Relaxed surfaces of HfZr5N5 (C2/m)

Miller indices refer to the conventional cell with roughly a = 10.3 Å, b = 4.6 Å, c = 6.5 Å, beta = 108.6°. A slab's termination, or an adsorbate's site, needn't be the most stable one. Unless it was free, the lattice is the bulk crystal's, which may come from another functional.

A (010) slab (4 Hf, 20 N and 20 Zr atoms), relaxed in r2SCAN:
44
Lattice="6.4526 0 0 -3.1745 9.7164 0 0 0 21.8862" pbc="T T F"
N 4.886 1.6 7.42
N -1.608 8.117 7.42
N 1.589 1.605 7.46
N 1.639 4.858 7.503
N 1.689 8.112 7.46
Zr 3.226 0 7.567
Zr 3.202 3.141 7.591
Zr 0.062 3.175 7.569
Zr 3.216 6.541 7.569
Zr 0.077 6.575 7.591
Hf 0 0 7.674
N 0 0 9.799
Zr 1.637 1.637 9.823
Zr 4.852 1.681 9.831
N 0.059 3.247 9.75
N 3.212 3.292 9.765
Zr -1.587 4.858 9.771
Hf 1.639 4.858 9.811
N 0.066 6.425 9.765
N 3.219 6.469 9.75
Zr -1.574 8.036 9.831
Zr 1.641 8.079 9.823
Hf 0 0 12.075
Zr 3.226 0 12.115
N 1.58 1.611 12.136
N 4.879 1.567 12.121
Zr 0.002 3.221 12.063
Zr 3.239 3.178 12.055
N 1.639 4.858 12.087
Zr 0.039 6.539 12.055
Zr 3.276 6.495 12.063
N -1.601 8.15 12.121
N 1.698 8.106 12.136
Hf 1.639 4.858 14.212
Zr 1.577 1.683 14.317
Zr 4.89 1.717 14.295
Zr -1.587 4.858 14.32
Zr -1.612 8 14.295
Zr 1.701 8.033 14.317
N 0 0 14.383
N 0.05 3.254 14.426
N 3.228 6.463 14.426
N 3.205 3.259 14.466
N 0.073 6.458 14.466

A (010) slab with CO added as an adsorbate (1 C, 4 Hf, 20 N, 1 O and 20 Zr atoms), relaxed in r2SCAN with the first 22 atoms held:
46
Lattice="6.4526 0 0 -3.1745 9.7164 0 0 0 21.8862" pbc="T T F"
N 1.589 1.605 6.21
N 4.886 1.6 6.17
N -1.608 8.117 6.17
N 1.689 8.112 6.21
Zr 3.226 0 6.317
Zr 3.202 3.141 6.341
Zr 0.062 3.175 6.319
N 1.639 4.858 6.253
Zr 3.216 6.541 6.319
Zr 0.077 6.575 6.341
Hf 0 0 6.424
N 0 0 8.549
N 0.059 3.247 8.5
N 3.212 3.292 8.515
Zr -1.587 4.858 8.521
N 0.066 6.425 8.515
N 3.219 6.469 8.5
Zr 1.637 1.637 8.573
Zr 4.852 1.681 8.581
Hf 1.639 4.858 8.561
Zr -1.574 8.036 8.581
Zr 1.641 8.079 8.573
Zr -0.005 3.216 10.807
Zr 3.233 3.176 10.787
N 1.638 4.863 10.835
Zr 0.043 6.543 10.793
Zr 3.278 6.502 10.801
Hf 3.276 9.709 10.818
N 4.874 1.549 10.86
N 1.585 1.592 10.879
N -1.615 8.145 10.907
N 1.707 8.114 10.919
Zr 0.05 9.687 10.957
Hf 1.632 4.862 12.947
Zr 1.607 1.706 13.038
Zr 4.853 1.717 13.017
Zr -1.582 4.864 13.041
N -0.001 0.005 13.12
N 0.071 6.381 13.125
N 3.236 6.481 13.148
Zr -1.566 8.062 13.104
Zr 1.651 8.066 13.124
N 0.041 3.318 13.191
N 3.209 3.315 13.181
C 3.225 0.114 13.346
O 0.034 8.812 14.369

A (010) slab (4 Hf, 20 N and 20 Zr atoms), relaxed in HSE06+D4 with the first 22 atoms held:
44
Lattice="6.4526 0 0 -3.1745 9.7164 0 0 0 21.8862" pbc="T T F"
N 1.589 1.605 6.21
N 4.886 1.6 6.17
N -1.608 8.117 6.17
N 1.689 8.112 6.21
Zr 3.226 0 6.317
Zr 3.202 3.141 6.341
Zr 0.062 3.175 6.319
N 1.639 4.858 6.253
Zr 3.216 6.541 6.319
Zr 0.077 6.575 6.341
Hf 0 0 6.424
N 0 0 8.549
N 0.059 3.247 8.5
N 3.212 3.292 8.515
Zr -1.587 4.858 8.521
N 0.066 6.425 8.515
N 3.219 6.469 8.5
Zr 1.637 1.637 8.573
Zr 4.852 1.681 8.581
Hf 1.639 4.858 8.561
Zr -1.574 8.036 8.581
Zr 1.641 8.079 8.573
Hf 0 0 10.806
Zr 3.226 0 10.848
N 4.868 1.563 10.837
Zr 0.014 3.194 10.784
Zr 3.222 3.16 10.775
N 1.639 4.858 10.805
Zr 3.264 6.522 10.784
Zr 0.056 6.556 10.775
N -1.59 8.153 10.837
N 1.589 1.594 10.855
N 1.689 8.123 10.855
Hf 1.639 4.858 12.923
Zr 1.579 1.698 13.025
Zr 4.9 1.719 12.995
Zr -1.587 4.858 13.01
Zr -1.622 7.997 12.995
Zr 1.699 8.018 13.025
N 0 0 13.099
N 0.044 3.26 13.121
N 3.234 6.456 13.121
N 3.211 3.263 13.168
N 0.067 6.453 13.168

A (010) slab with CO added as an adsorbate (1 C, 4 Hf, 20 N, 1 O and 20 Zr atoms), relaxed in HSE06+D4 with the first 22 atoms held:
46
Lattice="6.4526 0 0 -3.1745 9.7164 0 0 0 21.8862" pbc="T T F"
N 1.589 1.605 6.21
N 4.886 1.6 6.17
N -1.608 8.117 6.17
N 1.689 8.112 6.21
Zr 3.226 0 6.317
Zr 3.202 3.141 6.341
Zr 0.062 3.175 6.319
N 1.639 4.858 6.253
Zr 3.216 6.541 6.319
Zr 0.077 6.575 6.341
Hf 0 0 6.424
N 0 0 8.549
N 0.059 3.247 8.5
N 3.212 3.292 8.515
Zr -1.587 4.858 8.521
N 0.066 6.425 8.515
N 3.219 6.469 8.5
Zr 1.637 1.637 8.573
Zr 4.852 1.681 8.581
Hf 1.639 4.858 8.561
Zr -1.574 8.036 8.581
Zr 1.641 8.079 8.573
N 4.865 1.542 10.825
N 1.592 1.578 10.848
Zr 0.009 3.188 10.776
Zr 3.219 3.156 10.758
N 1.642 4.861 10.808
Zr 3.26 6.529 10.767
Zr 0.054 6.558 10.764
Hf 3.276 9.708 10.803
N -1.611 8.148 10.875
N 1.702 8.126 10.89
Zr 0.049 9.682 10.931
Hf 1.632 4.861 12.91
Zr 1.603 1.7 12.988
Zr 4.855 1.715 12.964
Zr -1.579 4.864 12.953
Zr -1.562 8.06 13.05
N 0 0.008 13.079
N 0.035 3.327 13.122
N 3.216 3.318 13.122
N 0.064 6.375 13.074
N 3.238 6.475 13.086
Zr 1.648 8.068 13.071
C 3.226 0.107 13.276
O 0.031 8.81 14.294

A (010) slab (4 Hf, 20 N and 20 Zr atoms), relaxed in RPBE:
44
Lattice="6.507 0 0 -3.2013 9.7948 0 0 0 21.9342" pbc="T T F"
N 1.608 1.617 7.448
N 4.921 1.62 7.411
N -1.615 8.175 7.411
N 1.698 8.178 7.448
N 1.653 4.897 7.477
Zr 3.253 0 7.579
Zr 0.072 3.195 7.577
Zr 3.223 3.157 7.602
Zr 0.083 6.638 7.602
Zr 3.233 6.6 7.577
Hf 0 0 7.673
N 0 0 9.818
Zr 1.638 1.659 9.836
Zr 4.902 1.702 9.847
N 0.05 3.277 9.774
N 3.249 3.311 9.788
Zr -1.601 4.897 9.784
Hf 1.653 4.897 9.825
N 0.057 6.484 9.788
N 3.255 6.518 9.774
Zr -1.597 8.093 9.847
Zr 1.667 8.136 9.836
Hf 0 0 12.109
N 4.911 1.586 12.146
Zr 0.015 3.238 12.099
Zr 3.257 3.196 12.087
N 1.653 4.897 12.116
Zr 0.048 6.599 12.087
Zr 3.291 6.556 12.099
N -1.606 8.209 12.146
Zr 3.253 0 12.151
N 1.602 1.62 12.16
N 1.703 8.174 12.16
Zr 4.937 1.74 14.333
Hf 1.653 4.897 14.261
Zr -1.631 8.055 14.333
Zr 1.581 1.702 14.357
Zr -1.601 4.897 14.356
Zr 1.725 8.092 14.357
N 0 0 14.457
N 0.045 3.28 14.486
N 3.239 3.277 14.523
N 0.067 6.517 14.523
N 3.26 6.514 14.486

A (010) slab with CO added as an adsorbate (1 C, 4 Hf, 20 N, 1 O and 20 Zr atoms), relaxed in RPBE with the first 22 atoms held:
46
Lattice="6.507 0 0 -3.2013 9.7948 0 0 0 21.9342" pbc="T T F"
N 1.608 1.617 6.198
N 4.921 1.62 6.161
N 1.653 4.897 6.227
N -1.615 8.175 6.161
N 1.698 8.178 6.198
Zr 3.253 0 6.329
Zr 0.072 3.195 6.327
Zr 3.233 6.6 6.327
Hf 0 0 6.423
Zr 3.223 3.157 6.352
Zr 0.083 6.638 6.352
N 0.05 3.277 8.524
N 3.249 3.311 8.538
Zr -1.601 4.897 8.534
N 0.057 6.484 8.538
N 3.255 6.518 8.524
N 0 0 8.568
Zr 1.638 1.659 8.586
Zr 4.902 1.702 8.597
Hf 1.653 4.897 8.575
Zr -1.597 8.093 8.597
Zr 1.667 8.136 8.586
Zr 0.008 3.233 10.843
Zr 3.251 3.195 10.818
Zr 0.052 6.602 10.826
Zr 3.291 6.564 10.834
N 1.606 1.603 10.906
N 4.905 1.569 10.887
N 1.651 4.902 10.865
N -1.619 8.204 10.934
N 1.712 8.182 10.946
Hf 3.304 9.788 10.853
Zr 0.05 9.765 10.997
Hf 1.646 4.901 12.995
Zr 1.618 1.716 13.082
Zr 4.896 1.729 13.059
Zr -1.594 4.901 13.07
Zr -1.582 8.127 13.145
N 0 0.005 13.189
N 0.036 3.342 13.248
N 3.242 3.338 13.232
N 0.064 6.432 13.177
N 3.268 6.536 13.204
Zr 1.666 8.134 13.166
C 3.253 0.113 13.401
O 0.032 8.889 14.437

A (20-1) slab with HfN3Zr2 beyond the crystal's formula (3 Hf, 13 N and 12 Zr atoms), relaxed in r2SCAN:
28
Lattice="4.5908 0 0 2.2954 6.839 0 0 0 24.3152" pbc="T T F"
N 2.295 0.042 7.495
N 4.591 2.272 7.517
N 2.295 4.529 7.478
Zr 4.591 4.576 7.62
Hf 2.295 2.301 7.701
Zr 2.295 6.803 7.707
N 2.295 2.257 9.813
Zr 2.295 0.01 9.873
N 4.591 0.027 9.902
Zr 4.591 2.279 9.887
Zr 2.295 4.567 9.879
Zr 2.295 2.32 12.047
N 2.295 4.621 12.15
Hf 0 0 12.158
N 2.295 0 12.158
N 4.591 2.218 12.165
Zr 4.591 4.519 12.268
Zr 4.591 2.272 14.436
Zr 2.295 4.56 14.428
N 2.295 6.812 14.414
Zr 4.591 6.829 14.443
N 4.591 4.582 14.502
Zr 4.591 0.036 16.608
Hf 4.591 4.538 16.614
Zr 2.295 2.263 16.695
N 4.591 2.31 16.837
N 2.295 4.567 16.798
N 4.591 6.797 16.821

A (20-1) slab with Hf2N4Zr4 beyond the crystal's formula (6 Hf, 24 N and 24 Zr atoms), relaxed in r2SCAN:
54
Lattice="7.2139 0 0 -2.9215 8.7044 0 0 0 24.3152" pbc="T T F"
N 2.168 0.731 7.539
N -0.657 2.199 7.488
N 3.571 3.631 7.457
Zr 2.976 5.848 7.542
N -2.132 6.556 7.47
N 2.109 7.966 7.456
Zr 4.392 1.472 7.631
Hf 1.508 2.788 7.691
Zr 5.656 4.31 7.679
Hf -0.038 7.392 7.692
Zr 4.228 8.689 7.705
N 1.415 2.888 9.814
N -0.049 7.256 9.82
N 0.03 0.009 9.913
Zr 2.169 0.73 9.915
Zr -0.708 2.206 9.866
Zr 3.589 3.67 9.864
N -1.439 4.359 9.917
Zr 0.703 5.078 9.895
Zr -2.15 6.52 9.852
Zr 2.144 7.942 9.871
Zr 1.464 2.914 12.041
Zr 0.009 7.264 12.047
N 2.198 7.999 12.143
Hf 0 0 12.158
N 2.095 0.705 12.172
N 6.481 2.174 12.159
N 3.656 3.649 12.16
Hf -1.461 4.352 12.158
N 0.636 5.055 12.155
N -2.189 6.53 12.156
Zr 4.283 1.44 12.268
Zr 2.829 5.79 12.274
Zr 2.148 0.762 14.444
Zr 3.59 3.627 14.42
N 5.732 4.345 14.398
Zr 5 6.499 14.45
Zr 2.124 7.975 14.4
N 4.262 8.695 14.402
N 4.341 1.448 14.495
Zr 6.442 2.184 14.463
Zr 0.703 5.034 14.451
N 2.878 5.816 14.501
Zr 0.064 0.015 16.61
Hf 4.331 1.312 16.623
Zr -1.363 4.394 16.636
Hf 2.784 5.916 16.625
Zr -0.1 7.233 16.684
N 6.425 2.148 16.846
Zr 1.316 2.856 16.773
N 4.95 6.505 16.827
N 2.124 7.973 16.777
N 2.184 0.739 16.859
N 0.722 5.073 16.858

A (20-1) slab with N2Zr3 beyond the crystal's formula (2 Hf, 12 N and 13 Zr atoms), relaxed in r2SCAN:
27
Lattice="4.5908 0 0 2.2954 6.839 0 0 0 24.2625" pbc="T T F"
N 4.591 4.585 7.486
Zr 2.295 0.021 7.645
N 2.295 2.295 7.56
Zr 4.591 2.395 7.654
Zr 2.295 4.51 7.65
N 2.295 0.076 9.81
N 4.591 2.287 9.821
N 2.295 4.525 9.821
Zr 4.591 4.602 9.799
Hf 2.295 2.302 9.877
Zr 2.295 6.818 9.921
Zr 2.295 0.026 12.12
N 2.295 2.267 12.095
Zr 4.591 2.272 12.143
Zr 2.295 4.568 12.131
N 4.591 0.03 12.168
Zr 2.295 2.318 14.342
N 2.295 0.011 14.442
N 2.295 4.611 14.441
Hf 2.295 6.835 14.385
N 4.591 2.222 14.452
Zr 4.591 4.535 14.463
Zr 4.591 2.276 16.618
Zr 2.295 4.626 16.613
Zr 4.591 6.742 16.609
N 4.591 0.002 16.703
N 4.591 4.551 16.777

A (20-1) slab with Zr3 beyond the crystal's formula (3 Hf, 15 N and 18 Zr atoms), relaxed in r2SCAN:
36
Lattice="4.5908 0 0 2.2954 6.839 0 0 0 28.8462" pbc="T T F"
N 4.591 4.641 7.421
N 2.295 2.339 7.485
Zr 2.295 0.09 7.65
Zr 4.591 2.456 7.558
Zr 2.295 4.522 7.648
N 2.295 0.065 9.81
N 2.295 4.573 9.839
Zr 4.591 4.637 9.766
Hf 2.295 2.331 9.863
Zr 2.295 6.825 9.89
Zr 2.295 0.095 12.081
N 2.295 2.305 12.106
Zr 2.295 4.55 12.1
N 4.591 0.003 12.196
Zr 4.591 2.266 12.186
Zr 2.295 2.292 14.334
Hf 0 0 14.423
N 2.295 0 14.423
N 4.591 2.221 14.432
N 2.295 4.618 14.415
Zr 4.591 4.547 14.512
N 2.295 6.836 16.65
Zr 4.591 2.289 16.746
N 4.591 4.534 16.74
Zr 2.295 4.573 16.661
Zr 4.591 6.744 16.765
Zr 4.591 0.014 18.956
N 4.591 2.266 19.008
Hf 4.591 4.508 18.983
N 4.591 6.774 19.036
Zr 2.295 2.202 19.08
Zr 4.591 2.317 21.199
Zr 4.591 6.749 21.196
Zr 2.295 4.383 21.288
N 2.295 2.198 21.425
N 4.591 4.5 21.362

A (20-1) slab with N2Zr6 beyond the crystal's formula (4 Hf, 22 N and 26 Zr atoms), relaxed in r2SCAN:
52
Lattice="7.2139 0 0 -2.9215 8.7044 0 0 0 24.2625" pbc="T T F"
N 2.887 5.809 7.415
N 4.341 1.453 7.484
Zr -2.186 6.523 7.499
N -0.041 7.245 7.515
Zr 2.256 0.735 7.641
N 1.444 2.907 7.551
Zr 3.55 3.633 7.646
Zr 0.787 5.126 7.64
Zr 2.099 7.942 7.63
Zr -0.72 2.187 7.652
N 2.171 0.742 9.797
Zr 4.368 1.469 9.785
N -0.672 2.193 9.805
N 3.561 3.61 9.827
N 0.715 5.077 9.816
Zr 2.873 5.803 9.767
N 2.109 7.972 9.822
Hf 1.446 2.899 9.872
Zr 5.731 4.373 9.912
Hf 0.034 7.283 9.869
Zr 4.285 8.669 9.905
Zr 2.127 0.696 12.049
Zr -0.674 2.18 12.127
N 1.431 2.914 12.087
Zr 3.6 3.63 12.131
Zr 0.661 5.08 12.136
N -0.005 7.249 12.099
Zr 2.14 7.982 12.131
N 7.206 0.01 12.163
N -1.444 4.345 12.175
Zr -2.14 6.564 12.213
N -0.728 2.183 14.446
Zr 1.47 2.887 14.35
N 3.64 3.649 14.435
Hf -1.459 4.361 14.391
Zr -0.006 7.295 14.358
N 2.17 7.992 14.441
Hf 4.245 8.68 14.393
Zr 4.328 1.457 14.496
N 0.659 5.066 14.457
Zr 2.833 5.79 14.477
N -2.184 6.517 14.465
Zr 6.414 2.134 16.622
Zr 3.651 3.627 16.616
Zr 0.707 5.073 16.611
Zr 4.945 6.524 16.621
Zr 2.18 8.021 16.632
N 0.028 0.014 16.748
N -1.457 4.353 16.712
Zr 2.173 0.736 16.764
N 4.314 1.45 16.847
N 2.86 5.806 16.778

A (20-1) slab with HfN3Zr8 beyond the crystal's formula (3 Hf, 13 N and 18 Zr atoms), relaxed in r2SCAN:
34
Lattice="4.5908 0 0 2.2954 6.839 0 0 0 28.7785" pbc="T T F"
Zr 4.591 2.247 7.61
Zr 2.295 4.586 7.638
Zr 4.591 6.795 7.637
Zr 2.295 2.268 9.711
Hf 4.591 0.013 9.836
N 4.591 2.238 9.834
Zr 4.591 4.512 9.831
N 2.295 4.584 9.828
N 4.591 6.81 9.841
Zr 4.591 2.259 12.074
Zr 2.295 4.58 12.063
N 4.591 4.556 12.142
N 2.295 6.797 12.064
Zr 4.591 6.792 12.086
Zr 4.591 0.023 14.325
N 4.591 2.324 14.388
N 2.295 4.542 14.389
Hf 4.591 4.542 14.389
N 4.591 6.759 14.39
Zr 2.295 2.221 14.453
N 4.591 4.527 16.636
N 2.295 2.286 16.714
Zr 4.591 2.291 16.693
Zr 2.295 4.503 16.715
Zr 4.591 6.824 16.705
N 2.295 0.006 18.945
Hf 2.295 2.231 18.943
N 4.591 2.273 18.937
Zr 4.591 4.571 18.948
N 2.295 4.499 18.951
Zr 2.295 6.815 19.068
Zr 4.591 2.288 21.141
Zr 2.295 4.497 21.14
Zr 4.591 6.836 21.169
